Relaxed structures: Rb2Cu2TiTe4

In Rb2Cu2TiTe4, one Te atom in 16 was replaced by Se or Sb. All runs used one cell of 36 atoms, in which the atoms and the lattice relaxed.

Rb2Cu2TiTe4 (C222), relaxed in HSE06:
{"group": "C222", "cell": {"a": 6.205, "b": 14.779, "c": 6.2}, "sites": [["Cu", "2b", 0, 0.5, 0], ["Cu", "2d", 0, 0, 0.5], ["Rb", "4k", 0.25, 0.25, 0.749], ["Te", "8l", 0.2447, 0.0998, 0.2445], ["Ti", "2a", 0, 0, 0]]}

Rb2Cu2TiTe4 (C222), relaxed in PBEsol:
{"group": "C222", "cell": {"a": 6.046, "b": 14.495, "c": 6.046}, "sites": [["Cu", "2a", 0, 0, 0], ["Cu", "2c", 0, 0.5, 0.5], ["Rb", "4k", 0.25, 0.25, 0.2487], ["Te", "8l", 0.2479, 0.1011, 0.7481], ["Ti", "2b", 0, 0.5, 0]]}

Rb2Cu2TiTe4 (C222), relaxed in HISS:
{"group": "C222", "cell": {"a": 6.2, "b": 14.73, "c": 6.194}, "sites": [["Cu", "2a", 0, 0, 0], ["Cu", "2c", 0, 0.5, 0.5], ["Rb", "4k", 0.25, 0.25, 0.2524], ["Te", "8l", 0.2436, 0.4002, 0.7567], ["Ti", "2b", 0, 0.5, 0]]}

Se substituting for Te in Rb2Cu2TiTe4 (C222), 1 in 16, relaxed in HSE06:
36
Lattice="3.0779 -7.3662 6.1721 3.0797 7.3703 6.1761 -12.371 -0.0015 0.0279" pbc="T T T"
Cu -12.36 0 0.041
Ti -9.265 -0.005 0.037
Te -4.602 -1.487 1.51
Te -1.574 1.475 1.519
Te -10.776 -1.481 1.555
Te -7.744 1.454 1.557
Cu -3.103 0.002 3.092
Cu -9.229 -0.04 3.159
Rb 1.571 -3.655 4.626
Rb -4.691 -3.643 4.638
Te 1.575 1.466 4.649
Rb -1.555 3.672 4.624
Te -1.596 -1.479 4.669
Te -4.65 1.457 4.663
Rb -7.746 3.688 4.654
Se -7.877 -1.372 4.788
Cu -6.25 -0.042 6.142
Ti -9.267 -0.023 6.176
Ti -3.124 -0.007 6.177
Cu -0.011 0.003 6.177
Rb -1.561 -3.68 7.727
Rb -7.74 -3.646 7.719
Te -4.646 -1.481 7.692
Te 1.57 -1.483 7.68
Te -7.766 1.467 7.702
Te -1.606 1.47 7.693
Rb 1.538 3.662 7.723
Rb -4.648 3.714 7.777
Cu -3.128 0.003 9.276
Cu 3.078 0.005 9.255
Te 4.595 -1.472 10.839
Te 1.558 1.482 10.836
Te -1.606 -1.474 10.852
Te -4.626 1.487 10.872
Ti 3.072 0.002 12.349
Cu -0.02 0.006 12.352

Se substituting for Te in Rb2Cu2TiTe4 (C222), 1 in 16, relaxed in PBEsol:
36
Lattice="2.9959 -7.2254 6.0241 3.0049 7.2251 6.0192 -12.0561 -0.0075 0.0273" pbc="T T T"
Cu -12.047 -0.008 0.038
Ti -9.03 -0.013 0.035
Te -4.524 -1.473 1.514
Te -1.488 1.468 1.524
Te -10.55 -1.48 1.56
Te -7.506 1.437 1.564
Cu -3.022 0.006 3.016
Cu -8.989 -0.059 3.081
Rb -4.595 -3.562 4.541
Rb 1.529 -3.589 4.525
Te -1.51 -1.471 4.509
Te -4.577 1.444 4.51
Te 1.497 1.448 4.487
Rb -7.546 3.61 4.55
Rb -1.515 3.593 4.526
Se -7.628 -1.385 4.623
Cu -6.089 -0.06 5.987
Ti -9.03 -0.037 6.024
Ti -3.043 -0.01 6.028
Cu -0.011 0.004 6.023
Rb -7.549 -3.588 7.513
Rb -1.525 -3.616 7.524
Te -4.568 -1.479 7.548
Te 1.483 -1.472 7.537
Te -1.519 1.459 7.55
Rb 1.501 3.59 7.514
Te -7.521 1.445 7.55
Rb -4.527 3.655 7.592
Cu -3.043 -0.007 9.047
Cu 2.999 0.008 9.027
Te -1.519 -1.476 10.54
Te 4.518 -1.466 10.525
Te 1.47 1.473 10.523
Te -4.553 1.46 10.556
Cu -0.019 0.001 12.046
Ti 2.993 0.002 12.041

Se substituting for Te in Rb2Cu2TiTe4 (C222), 1 in 16, relaxed in r2SCAN:
36
Lattice="3.0463 -7.3658 6.1177 3.053 7.3661 6.1147 -12.2482 -0.0056 0.0247" pbc="T T T"
Cu -12.239 -0.006 0.037
Ti -9.174 -0.01 0.033
Te -4.584 -1.482 1.524
Te -1.532 1.473 1.53
Te -10.698 -1.485 1.564
Te -7.643 1.446 1.567
Cu -9.133 -0.052 3.126
Cu -3.07 0.003 3.063
Rb 1.557 -3.656 4.585
Rb -4.661 -3.633 4.599
Te -1.55 -1.478 4.598
Te -4.63 1.452 4.595
Te 1.539 1.458 4.58
Rb -7.665 3.681 4.609
Rb -1.539 3.666 4.585
Se -7.762 -1.383 4.706
Cu -6.184 -0.053 6.079
Ti -9.17 -0.035 6.113
Ti -3.09 -0.009 6.12
Cu -0.009 0.001 6.117
Rb -7.665 -3.653 7.639
Te -4.623 -1.485 7.645
Te 1.53 -1.482 7.633
Te -7.66 1.455 7.65
Te -1.56 1.466 7.648
Rb 1.525 3.661 7.646
Rb -1.547 -3.685 7.651
Rb -4.598 3.724 7.716
Cu -3.092 -0.003 9.187
Cu 3.05 0.003 9.168
Te -1.56 -1.48 10.72
Te 4.576 -1.474 10.711
Te -4.606 1.475 10.739
Te 1.516 1.477 10.706
Cu -0.018 0 12.234
Ti 3.042 -0.001 12.232

Se substituting for Te in Rb2Cu2TiTe4 (C222), 1 in 16, relaxed in HISS:
36
Lattice="3.0748 -7.3396 6.1645 3.0751 7.3439 6.1696 -12.3619 -0.0002 0.0311" pbc="T T T"
Cu -12.35 0.002 0.045
Ti -9.257 -0.004 0.04
Te -10.761 -1.475 1.549
Te -4.59 -1.482 1.499
Te -1.579 1.469 1.512
Te -7.743 1.446 1.553
Cu -3.101 0.002 3.088
Cu -9.225 -0.039 3.159
Rb -4.687 -3.632 4.625
Rb 1.573 -3.639 4.612
Rb -7.742 3.676 4.641
Rb -1.556 3.658 4.61
Te -1.603 -1.472 4.673
Te -4.645 1.449 4.664
Te 1.577 1.461 4.651
Se -7.884 -1.366 4.796
Cu -6.248 -0.043 6.137
Ti -9.264 -0.021 6.173
Ti -3.125 -0.006 6.171
Cu -0.014 0.005 6.171
Rb -1.561 -3.666 7.729
Rb -7.735 -3.629 7.72
Te -4.639 -1.476 7.678
Te 1.572 -1.476 7.666
Te -7.769 1.463 7.689
Te -1.615 1.466 7.678
Rb 1.535 3.649 7.725
Rb -4.646 3.701 7.78
Cu 3.074 0.007 9.245
Cu -3.13 0.005 9.268
Te -1.615 -1.466 10.849
Te 4.583 -1.464 10.833
Te 1.561 1.477 10.831
Te -4.618 1.484 10.87
Cu -0.021 0.007 12.339
Ti 3.068 0.003 12.335

Sb substituting for Te in Rb2Cu2TiTe4 (C222), 1 in 16, spin-polarized, relaxed in HSE06:
36
Lattice="3.1281 -7.3724 6.2023 3.1163 7.3856 6.2238 -12.4169 0.0099 -0.0359" pbc="T T T"
Ti -9.325 0.002 -0.019
Te -10.876 -1.455 1.472
Te -4.61 -1.491 1.495
Te -1.606 1.489 1.509
Te -7.793 1.4 1.556
Cu -9.379 -0.051 3.112
Cu -3.1 -0.014 3.093
Rb -4.629 -3.671 4.637
Rb 1.558 -3.682 4.617
Sb -7.689 -1.365 4.573
Rb -7.75 3.704 4.64
Rb -1.549 3.711 4.627
Te -1.562 -1.47 4.682
Te -4.653 1.408 4.691
Te 1.57 1.531 4.681
Ti -9.265 0.108 6.146
Cu 3.116 -7.338 6.191
Ti -3.079 -0.007 6.21
Cu 0.03 0.004 6.192
Cu -3.096 7.361 6.214
Cu -6.225 -0.053 6.257
Te 1.68 -1.48 7.653
Te -7.759 1.543 7.721
Te -1.559 1.481 7.707
Rb -7.703 -3.665 7.755
Rb -1.52 -3.686 7.753
Te -4.583 -1.471 7.752
Rb -4.637 3.706 7.755
Rb 1.56 3.694 7.764
Cu -3.072 0.034 9.313
Cu 3.134 0.016 9.299
Te -1.565 -1.464 10.889
Te 4.665 -1.436 10.889
Te -4.569 1.535 10.9
Te 1.597 1.472 10.891
Ti 3.135 0.018 12.408

Sb substituting for Te in Rb2Cu2TiTe4 (C222), 1 in 16, spin-polarized, relaxed in PBEsol:
36
Lattice="3.0486 -7.1978 6.0577 3.0378 7.2093 6.0768 -12.1186 0.0091 -0.0271" pbc="T T T"
Te -4.541 -1.473 1.508
Te -10.653 -1.439 1.487
Te -1.518 1.477 1.519
Te -7.56 1.384 1.564
Cu -9.135 -0.048 3.048
Cu -3.024 -0.006 3.022
Sb -7.478 -1.388 4.445
Rb -4.522 -3.583 4.545
Rb 1.525 -3.582 4.529
Te -1.485 -1.454 4.53
Te -4.586 1.399 4.538
Te 1.485 1.501 4.528
Rb -7.569 3.6 4.547
Rb -1.513 3.623 4.532
Cu 3.042 -7.164 6.045
Ti -9.049 0.078 6.011
Cu -6.083 -0.047 6.098
Ti -3.006 -0.001 6.067
Cu 0.021 0.005 6.053
Ti -6.064 7.212 6.055
Cu -3.023 7.188 6.067
Te 1.563 -1.455 7.544
Rb -7.534 -3.571 7.561
Rb -1.491 -3.6 7.564
Te -4.522 -1.449 7.615
Te -7.537 1.512 7.593
Te -1.479 1.47 7.576
Rb -4.532 3.621 7.565
Rb 1.525 3.6 7.574
Cu -3.004 0.036 9.096
Cu 3.05 0.013 9.089
Te -1.489 -1.449 10.588
Te 4.593 -1.427 10.593
Te -4.516 1.52 10.597
Te 1.511 1.46 10.595
Ti 3.057 0.018 12.12

Sb substituting for Te in Rb2Cu2TiTe4 (C222), 1 in 16, spin-polarized, relaxed in r2SCAN:
36
Lattice="3.0976 -7.3672 6.1469 3.083 7.3784 6.1673 -12.3015 0.0124 -0.0299" pbc="T T T"
Te -4.592 -1.485 1.51
Te -10.794 -1.447 1.492
Te -1.56 1.486 1.524
Te -7.696 1.405 1.564
Cu -9.27 -0.049 3.096
Cu -3.071 -0.009 3.067
Sb -7.606 -1.381 4.524
Rb -4.586 -3.672 4.6
Rb 1.548 -3.672 4.586
Te -1.523 -1.466 4.615
Te -4.635 1.411 4.623
Te 1.526 1.52 4.614
Rb -7.683 3.698 4.604
Rb -1.537 3.707 4.591
Cu 3.089 -7.338 6.137
Cu 0.023 0.008 6.14
Ti -9.185 0.1 6.1
Ti -6.155 7.381 6.145
Cu -6.179 -0.051 6.185
Ti -3.05 -0.004 6.156
Cu -3.07 7.36 6.16
Te 1.617 -1.467 7.628
Rb -7.644 -3.656 7.678
Rb -1.51 -3.683 7.685
Te -4.574 -1.463 7.705
Te -7.667 1.535 7.685
Te -1.521 1.48 7.669
Rb -4.597 3.703 7.683
Rb 1.545 3.691 7.695
Cu -3.047 0.03 9.229
Cu 3.1 0.017 9.223
Te -1.525 -1.461 10.765
Te 4.643 -1.438 10.767
Te -4.563 1.524 10.772
Te 1.553 1.472 10.77
Ti 3.103 0.018 12.298

Sb substituting for Te in Rb2Cu2TiTe4 (C222), 1 in 16, spin-polarized, relaxed in HISS:
36
Lattice="3.1263 -7.3501 6.1958 3.1154 7.364 6.2178 -12.4061 0.0092 -0.0386" pbc="T T T"
Ti -9.318 0.003 -0.019
Te -10.863 -1.45 1.46
Te -4.599 -1.487 1.485
Te -7.792 1.395 1.547
Te -1.613 1.483 1.499
Cu -9.377 -0.052 3.105
Cu -3.098 -0.015 3.089
Rb -4.617 -3.666 4.623
Rb 1.552 -3.674 4.601
Sb -7.685 -1.356 4.573
Rb -7.742 3.698 4.624
Rb -1.548 3.699 4.612
Te -1.566 -1.465 4.683
Te -4.64 1.405 4.692
Te 1.576 1.526 4.682
Ti -9.254 0.112 6.136
Cu 3.114 -7.314 6.184
Ti -3.075 -0.007 6.203
Cu 0.033 0.002 6.185
Cu -3.092 7.339 6.208
Cu -6.214 -0.054 6.256
Te 1.692 -1.481 7.633
Te -4.571 -1.467 7.737
Te -7.755 1.539 7.703
Te -1.562 1.475 7.69
Rb -4.632 3.69 7.749
Rb -7.692 -3.657 7.761
Rb -1.517 -3.673 7.754
Rb 1.56 3.685 7.765
Cu -3.068 0.035 9.303
Cu 3.132 0.015 9.286
Te -1.569 -1.457 10.885
Te 4.658 -1.429 10.884
Te -4.555 1.534 10.896
Te 1.603 1.465 10.884
Ti 3.134 0.018 12.394
